Relaxed structures: P-3m1 MgCl2(0001) on P-3m1 Ge2Sb2Te5(0001)

4 cells of MgCl2(0001) on 3 of Ge2Sb2Te5(0001), with [2-1-10] along [1-100]; the film is strained by +1.7% and +1.7% in the plane and −0.9% along its normal. The learned potential PET-MAD placed the film on the substrate, for up to three pairs of terminations. DFT then relaxed up to 6 Å on each side of the interface, with the rest of the substrate held and the rest of the film rigid, and the same atoms of each slab alone.

The interface (32 Cl, 12 Ge, 16 Mg, 12 Sb and 30 Te atoms), relaxed in r2SCAN+rVV10:
102
Lattice="0 7.3495 0 -6.3649 -3.6748 0 0 0 69.12" pbc="T T F"
Te -4.24 -2.448 7.032
Te -6.362 1.227 7.032
Te -2.118 1.227 7.032
Sb -6.359 -3.671 8.738
Sb -4.238 0.004 8.738
Sb -2.116 3.679 8.738
Te -6.363 -1.223 10.754
Te -2.12 -1.223 10.754
Te -4.241 2.452 10.754
Ge -4.243 -2.45 12.414
Ge -2.122 1.225 12.414
Ge 0 4.9 12.414
Te -4.243 0 14.133
Te 0 0 14.133
Te -2.122 3.675 14.133
Ge -2.122 -1.225 15.851
Ge -4.243 2.45 15.851
Ge 0 2.45 15.851
Te -4.243 -2.45 17.511
Te -2.122 1.225 17.511
Te 0 4.9 17.511
Sb -4.243 0 19.54
Sb 0 0 19.54
Sb -2.122 3.675 19.54
Te -2.122 -1.225 21.242
Te -4.243 2.45 21.242
Te 0 2.45 21.242
Te -4.243 -2.45 24.353
Te -2.122 1.225 24.353
Te 0 4.9 24.353
Sb -4.243 0 26.055
Sb 0 0 26.055
Sb -2.122 3.675 26.055
Te -2.122 -1.225 28.085
Te -4.243 2.45 28.085
Te 0 2.45 28.085
Ge -4.243 -2.45 29.744
Ge -2.122 1.225 29.744
Ge 0 4.9 29.744
Te -4.243 0 31.463
Te 0 0 31.463
Te -2.122 3.675 31.463
Ge -2.122 -1.225 33.182
Ge -4.243 2.45 33.182
Ge 0 2.45 33.182
Te -4.252 -2.445 34.845
Te -6.359 1.229 34.847
Te -2.122 1.218 34.846
Sb -4.244 0.001 36.861
Sb -0.002 -0.001 36.861
Sb -2.125 3.676 36.855
Te -4.227 2.459 38.558
Te -0.021 2.462 38.551
Te -2.122 6.104 38.557
Cl -5.443 -1.805 42.096
Cl -2.276 0.064 42.09
Cl -5.478 1.877 42.087
Cl -2.275 3.721 42.069
Mg -3.331 -1.791 43.43
Mg -0.156 0.045 43.439
Mg -3.342 1.888 43.425
Mg -0.157 3.715 43.428
Cl -4.398 0.047 44.78
Cl -1.217 1.888 44.781
Cl -4.393 3.716 44.783
Cl -1.22 5.556 44.782
Cl -5.456 -1.795 47.855
Cl -2.273 0.042 47.855
Cl -5.456 1.879 47.855
Cl -2.273 3.717 47.855
Mg -3.334 -1.796 49.199
Mg -0.151 0.042 49.199
Mg -3.334 1.879 49.199
Mg -0.151 3.716 49.199
Cl -4.395 0.041 50.541
Cl -1.213 1.879 50.541
Cl -4.395 3.716 50.541
Cl -1.213 5.553 50.541
Cl -5.456 -1.795 53.644
Cl -2.273 0.042 53.644
Cl -5.456 1.879 53.644
Cl -2.273 3.717 53.644
Mg -3.334 -1.796 54.988
Mg -0.151 0.042 54.988
Mg -3.334 1.879 54.988
Mg -0.151 3.716 54.988
Cl -4.395 0.041 56.331
Cl -1.213 1.879 56.331
Cl -4.395 3.716 56.331
Cl -1.213 5.553 56.331
Cl -5.461 -1.797 59.417
Cl -2.279 0.04 59.417
Cl -5.461 1.878 59.417
Cl -2.279 3.715 59.417
Mg -3.341 -1.798 60.76
Mg -0.159 0.04 60.76
Mg -3.341 1.877 60.76
Mg -0.159 3.714 60.76
Cl -4.399 0.04 62.114
Cl -1.217 1.878 62.114
Cl -4.399 3.715 62.114
Cl -1.217 5.553 62.114

The strained slab of P-3m1 MgCl2(0001) alone (32 Cl and 16 Mg atoms), relaxed in r2SCAN+rVV10:
48
Lattice="0 7.3495 0 -6.3649 -3.6748 0 0 0 33.6" pbc="T T F"
Cl -5.454 -1.797 6.782
Cl -2.272 0.04 6.782
Cl -5.454 1.878 6.782
Cl -2.272 3.715 6.782
Mg -3.333 -1.795 8.138
Mg -0.15 0.042 8.138
Mg -3.333 1.879 8.138
Mg -0.15 3.717 8.138
Cl -4.393 0.041 9.478
Cl -1.211 1.878 9.478
Cl -4.393 3.715 9.478
Cl -1.211 5.553 9.478
Cl -5.453 -1.799 12.558
Cl -2.271 0.038 12.558
Cl -5.453 1.876 12.558
Cl -2.271 3.713 12.558
Mg -3.331 -1.799 13.902
Mg -0.149 0.038 13.902
Mg -3.331 1.875 13.902
Mg -0.149 3.713 13.902
Cl -4.393 0.038 15.244
Cl -1.21 1.875 15.244
Cl -4.393 3.712 15.244
Cl -1.21 5.55 15.244
Cl -5.453 -1.799 18.348
Cl -2.271 0.038 18.348
Cl -5.453 1.876 18.348
Cl -2.271 3.713 18.348
Mg -3.331 -1.799 19.692
Mg -0.149 0.038 19.692
Mg -3.331 1.875 19.692
Mg -0.149 3.713 19.692
Cl -4.393 0.038 21.034
Cl -1.21 1.875 21.034
Cl -4.393 3.712 21.034
Cl -1.21 5.55 21.034
Cl -5.459 -1.801 24.121
Cl -2.276 0.037 24.121
Cl -5.459 1.874 24.121
Cl -2.276 3.712 24.121
Mg -3.339 -1.801 25.463
Mg -0.156 0.036 25.463
Mg -3.339 1.873 25.463
Mg -0.156 3.711 25.463
Cl -4.397 0.037 26.818
Cl -1.214 1.874 26.818
Cl -4.397 3.712 26.818
Cl -1.214 5.549 26.818
